Relaxed structures from a DFT study of MoO2Cl2 adsorbed on hydroxylated bixbyite Y2O3(111), with 3.1 bridging OH per nm²

They can include metastable forms and reference structures, such as a clean host or a free molecule. Learned potentials proposed many of the starting structures, and made any amorphous part.

A slab (Cl2H12MoO80Y48), relaxed in r2SCAN+rVV10 with the first 49 atoms held:
143
Lattice="14.9658 0 0 -7.4829 12.9608 0 0 0 32" pbc="T T F"
H -1.825 3.313 5.002
H 5.525 9.718 5.001
H -3.696 12.884 5
H 0.259 6.599 5.153
H -1.896 9.438 5.152
H 1.629 9.884 5.155
O -1.912 3.443 5.949
O 5.454 9.578 5.948
O -3.539 12.895 5.947
O 0.044 6.606 6.089
O -1.782 9.615 6.089
O 1.737 9.692 6.09
O 3.625 6.319 6.573
O -3.821 6.657 6.573
O 0.195 12.936 6.573
O 10.947 0.073 6.771
O 9.253 3.142 6.771
O 2.075 3.438 6.77
O 5.58 3.372 6.772
O 7.615 6.438 6.772
O 9.425 9.44 6.77
Y -1.958 5.545 7.085
Y 3.656 8.487 7.086
Y -1.699 11.879 7.085
Y 3.739 2.058 7.239
Y 7.326 2.067 7.162
Y 11.31 2.204 7.24
Y 9.509 5.306 7.162
Y 5.612 5.577 7.162
Y 7.397 8.688 7.24
Y 1.765 5.472 7.426
Y -0.001 8.637 7.362
Y -3.624 8.691 7.426
Y 1.857 11.748 7.427
Y 0.221 2.395 7.503
Y -5.519 11.567 7.505
Y 5.295 11.95 7.504
O 1.839 0.818 7.775
O 13.335 1.179 7.775
O 7.274 10.954 7.776
O 5.481 0.798 8.087
O 11.531 4.343 8.086
O -0.264 4.528 8.118
O 5.435 7.81 8.087
O 3.69 10.464 8.118
O -3.429 10.92 8.118
O -1.657 7.545 8.301
O 1.773 7.75 8.301
O -0.12 10.617 8.302
O 7.573 2.314 9.301
O 5.712 5.248 9.306
O 9.182 5.429 9.318
O 11.029 1.931 9.472
O 3.645 2.445 9.47
O 7.778 8.583 9.489
O 2.049 5.156 9.635
O 1.996 12.142 9.639
O 0.23 2.149 9.727
O -4.047 8.61 9.658
O -5.74 11.682 9.747
O 5.512 12.074 9.738
Y 2.107 0.951 10.108
Y 13.096 1.349 10.107
Y 7.263 10.655 10.127
Y 5.624 1.34 10.185
Y 10.992 4.202 10.192
Y 5.84 7.413 10.193
Y 0.011 4.32 10.321
Y -3.732 10.796 10.321
Y 3.728 10.801 10.309
Y 7.49 4.32 10.352
Y 9.133 1.213 10.475
Y 3.976 4.439 10.478
Y 1.878 7.291 10.529
Y 9.334 7.312 10.544
Y -2.099 7.687 10.538
Y 0.223 10.931 10.538
O -0.216 6.483 10.902
O 1.98 9.52 10.911
O -1.752 9.907 10.914
O 4.032 0.02 10.995
O 12.931 3.484 11.002
O 5.492 9.463 11.022
O 7.193 0.054 11.182
O 11.293 6.22 11.217
O 3.943 6.702 11.172
O 5.79 3.229 11.377
O 9.276 3.374 11.366
O 7.394 6.326 11.407
O 13.198 0.867 12.325
O 1.649 1.12 12.323
O 7.622 10.884 12.433
O 0.277 4.121 12.525
O -4.042 10.659 12.536
O 3.784 11.122 12.528
O 9.548 0.815 12.567
O 3.425 4.285 12.566
O 9.377 7.867 12.702
O -1.814 7.792 12.826
O 1.649 7.468 12.851
O 0.206 10.631 12.854
Y -0.189 6.234 13.147
Y 2.172 9.643 13.148
Y -1.749 3.157 13.212
Y 5.552 9.941 13.19
Y -1.96 10.004 13.171
Y -3.836 12.941 13.215
Y 0.017 0.003 13.282
Y 3.662 6.415 13.406
Y -3.703 6.582 13.439
Y 0.1 12.895 13.423
Y 9.371 3.009 13.517
Y 5.461 3.321 13.527
Y 11.338 0.158 13.578
Y 1.952 3.083 13.572
Y 7.696 6.45 13.586
Y -5.656 9.809 13.669
O 9.444 5.206 13.814
O 5.711 5.484 13.846
O 4.053 8.561 13.834
O 7.355 2.18 13.895
O -2.055 5.2 13.869
O -1.931 12.146 13.855
O 3.824 1.986 14.078
O 11.37 2.306 14.079
O 7.206 8.612 14.431
O -0.049 2.032 14.536
O 5.743 11.981 14.503
O -5.632 12.119 14.489
O -3.715 8.78 14.64
O 1.88 5.221 14.678
O 2.04 11.971 14.678
H 5.802 11.611 15.397
H -5.603 12.045 15.447
H -0.266 1.99 15.471
H 1.804 5.345 15.629
H -3.723 8.831 15.601
H 2 11.83 15.628
O 8.802 9.941 16.07
Mo 7.35 9.011 16.275
Cl 7.674 6.587 16.404
O 5.983 10.031 16.358
Cl 7.475 8.744 18.599

A slab (Cl2H12MoO80Y48), relaxed in r2SCAN+rVV10 with the first 49 atoms held:
143
Lattice="14.9658 0 0 -7.4829 12.9608 0 0 0 32" pbc="T T F"
H -1.825 3.313 5.002
H 5.525 9.718 5.001
H -3.696 12.884 5
H 0.259 6.599 5.153
H -1.896 9.438 5.152
H 1.629 9.884 5.155
O -1.912 3.443 5.949
O 5.454 9.578 5.948
O -3.539 12.895 5.947
O 0.044 6.606 6.089
O -1.782 9.615 6.089
O 1.737 9.692 6.09
O 3.625 6.319 6.573
O -3.821 6.657 6.573
O 0.195 12.936 6.573
O 10.947 0.073 6.771
O 9.253 3.142 6.771
O 2.075 3.438 6.77
O 5.58 3.372 6.772
O 7.615 6.438 6.772
O 9.425 9.44 6.77
Y -1.958 5.545 7.085
Y 3.656 8.487 7.086
Y -1.699 11.879 7.085
Y 3.739 2.058 7.239
Y 7.326 2.067 7.162
Y 11.31 2.204 7.24
Y 9.509 5.306 7.162
Y 5.612 5.577 7.162
Y 7.397 8.688 7.24
Y 1.765 5.472 7.426
Y -0.001 8.637 7.362
Y -3.624 8.691 7.426
Y 1.857 11.748 7.427
Y 0.221 2.395 7.503
Y -5.519 11.567 7.505
Y 5.295 11.95 7.504
O 1.839 0.818 7.775
O 13.335 1.179 7.775
O 7.274 10.954 7.776
O 5.481 0.798 8.087
O 11.531 4.343 8.086
O -0.264 4.528 8.118
O 5.435 7.81 8.087
O 3.69 10.464 8.118
O -3.429 10.92 8.118
O -1.657 7.545 8.301
O 1.773 7.75 8.301
O -0.12 10.617 8.302
O 7.567 2.321 9.301
O 5.7 5.239 9.306
O 9.165 5.389 9.302
O 11.03 1.924 9.474
O 3.635 2.444 9.475
O 7.775 8.583 9.476
O 2.058 5.169 9.65
O -4.043 8.607 9.642
O 1.995 12.155 9.639
O 0.232 2.161 9.739
O -5.74 11.679 9.739
O 5.49 12.072 9.74
Y 2.097 0.944 10.11
Y 13.097 1.347 10.114
Y 7.256 10.669 10.078
Y 5.608 1.344 10.186
Y 10.991 4.187 10.184
Y 5.847 7.408 10.189
Y 0.006 4.355 10.349
Y -3.729 10.774 10.345
Y 3.696 10.796 10.337
Y 7.485 4.309 10.358
Y 9.128 1.222 10.479
Y 3.979 4.434 10.474
Y 9.352 7.287 10.48
Y -2.099 7.679 10.542
Y 0.192 10.965 10.504
Y 1.906 7.307 10.555
O 1.926 9.536 10.925
O -1.751 9.901 10.921
O 4.018 0.015 11.011
O 12.931 3.472 11.011
O -0.175 6.529 10.964
O 5.483 9.458 11.004
O 7.183 0.102 11.167
O 11.297 6.177 11.168
O 3.989 6.679 11.24
O 5.777 3.229 11.396
O 9.272 3.383 11.389
O 7.393 6.32 11.381
O 13.171 0.835 12.348
O 1.629 1.101 12.346
O 7.59 10.994 12.349
O 0.272 4.135 12.538
O 9.546 0.814 12.573
O 3.419 4.253 12.585
O 9.46 7.827 12.582
O -4.042 10.629 12.56
O 3.749 11.033 12.593
O 0.183 10.746 12.743
O -1.916 7.782 12.782
O 1.812 7.478 12.85
Y 5.733 9.975 13.122
Y -1.754 3.188 13.215
Y 1.975 9.712 13.203
Y -1.907 9.969 13.22
Y -3.859 12.873 13.218
Y 0.001 0.024 13.301
Y -0.194 6.336 13.257
Y 3.589 6.221 13.444
Y -3.739 6.574 13.416
Y 0.07 12.929 13.41
Y 9.369 3.05 13.541
Y 7.641 6.552 13.523
Y 11.303 0.133 13.583
Y 1.91 3.048 13.579
Y 5.463 3.293 13.551
Y 9.208 9.696 13.592
O 7.357 2.201 13.918
O -2.049 5.214 13.866
O 9.38 5.246 13.903
O 5.69 5.487 13.896
O -1.943 12.146 13.861
O 7.212 8.663 14.004
O 3.806 1.955 14.076
O 11.361 2.297 14.09
O 4.065 8.761 14.397
O -0.061 2.025 14.567
O 1.755 5.162 14.63
O 5.756 11.902 14.565
O -5.712 11.969 14.559
O -3.98 8.649 14.719
O 1.979 11.951 14.658
Cl 0.012 8.684 15.127
H -0.287 2.069 15.5
H 5.884 11.683 15.493
H -5.583 12.146 15.495
H 1.847 5.426 15.55
H -3.71 8.669 15.641
H 1.859 11.719 15.584
O 3.653 6.645 16.131
Mo 4.133 8.292 16.142
O 5.708 8.414 16.734
Cl 2.8 9.628 17.406

A slab (Cl2H12MoO80Y48), relaxed in r2SCAN+rVV10 with the first 49 atoms held:
143
Lattice="14.9658 0 0 -7.4829 12.9608 0 0 0 32" pbc="T T F"
H -1.825 3.313 5.002
H 5.525 9.718 5.001
H -3.696 12.884 5
H 0.259 6.599 5.153
H -1.896 9.438 5.152
H 1.629 9.884 5.155
O -1.912 3.443 5.949
O 5.454 9.578 5.948
O -3.539 12.895 5.947
O 0.044 6.606 6.089
O -1.782 9.615 6.089
O 1.737 9.692 6.09
O 3.625 6.319 6.573
O -3.821 6.657 6.573
O 0.195 12.936 6.573
O 10.947 0.073 6.771
O 9.253 3.142 6.771
O 2.075 3.438 6.77
O 5.58 3.372 6.772
O 7.615 6.438 6.772
O 9.425 9.44 6.77
Y -1.958 5.545 7.085
Y 3.656 8.487 7.086
Y -1.699 11.879 7.085
Y 3.739 2.058 7.239
Y 7.326 2.067 7.162
Y 11.31 2.204 7.24
Y 9.509 5.306 7.162
Y 5.612 5.577 7.162
Y 7.397 8.688 7.24
Y 1.765 5.472 7.426
Y -0.001 8.637 7.362
Y -3.624 8.691 7.426
Y 1.857 11.748 7.427
Y 0.221 2.395 7.503
Y -5.519 11.567 7.505
Y 5.295 11.95 7.504
O 1.839 0.818 7.775
O 13.335 1.179 7.775
O 7.274 10.954 7.776
O 5.481 0.798 8.087
O 11.531 4.343 8.086
O -0.264 4.528 8.118
O 5.435 7.81 8.087
O 3.69 10.464 8.118
O -3.429 10.92 8.118
O -1.657 7.545 8.301
O 1.773 7.75 8.301
O -0.12 10.617 8.302
O 7.571 2.316 9.3
O 5.709 5.239 9.301
O 9.166 5.388 9.302
O 11.035 1.926 9.476
O 3.638 2.44 9.472
O 7.775 8.584 9.475
O 2.055 5.167 9.647
O -4.05 8.609 9.638
O 2 12.149 9.643
O 0.234 2.164 9.742
O -5.743 11.681 9.741
O 5.488 12.07 9.744
Y 2.098 0.945 10.114
Y 13.099 1.347 10.118
Y 7.255 10.67 10.083
Y 5.613 1.337 10.187
Y 10.995 4.186 10.186
Y 5.854 7.41 10.182
Y -3.733 10.777 10.346
Y 3.697 10.788 10.346
Y 7.49 4.305 10.355
Y 0.011 4.354 10.357
Y 9.132 1.218 10.48
Y 3.983 4.427 10.454
Y 1.896 7.305 10.546
Y 9.349 7.286 10.48
Y -2.114 7.684 10.529
Y 0.194 10.961 10.509
O -0.192 6.535 10.947
O 1.925 9.529 10.934
O -1.755 9.905 10.918
O 4.019 0.014 11.01
O 12.941 3.478 11.018
O 5.49 9.454 11.017
O 7.188 0.097 11.169
O 11.288 6.177 11.165
O 3.989 6.685 11.211
O 5.782 3.227 11.389
O 9.276 3.382 11.387
O 7.391 6.316 11.381
O 13.179 0.842 12.344
O 1.637 1.111 12.35
O 7.59 10.983 12.357
O 9.553 0.812 12.57
O 0.289 4.178 12.572
O 3.428 4.257 12.556
O 9.449 7.829 12.583
O -4.049 10.628 12.561
O 3.747 11.002 12.614
O 0.181 10.734 12.749
O 1.794 7.451 12.84
O -1.938 7.786 12.762
Y 5.739 9.969 13.137
Y -1.746 3.194 13.225
Y -0.232 6.377 13.227
Y 1.966 9.69 13.217
Y -1.913 9.973 13.219
Y -3.859 12.875 13.22
Y 0.002 0.028 13.307
Y 3.631 6.244 13.39
Y -3.751 6.573 13.415
Y 0.08 12.923 13.419
Y 9.375 3.042 13.539
Y 5.469 3.292 13.544
Y 7.645 6.547 13.521
Y 11.311 0.128 13.587
Y 1.938 3.066 13.589
Y 9.205 9.696 13.601
O 7.361 2.2 13.912
O -2.057 5.224 13.865
O 9.379 5.242 13.903
O 5.694 5.487 13.911
O -1.942 12.144 13.857
O 7.209 8.647 14.034
O 3.821 1.956 14.07
O 11.37 2.297 14.085
O 4.027 8.615 14.371
O 5.764 11.933 14.535
O -0.045 2.041 14.567
O -5.704 11.97 14.558
O 2.034 5.135 14.741
O -3.984 8.643 14.721
O 1.973 11.974 14.652
Cl -0.047 8.638 15.108
H 5.83 11.585 15.434
H -0.283 2.045 15.498
H -5.601 12.14 15.499
H -3.701 8.665 15.639
H 1.902 11.673 15.564
H 1.933 5.356 15.67
Mo 4.146 8.879 16.165
O 5.506 9.848 16.495
O 2.78 9.763 16.633
Cl 4.202 6.86 17.21
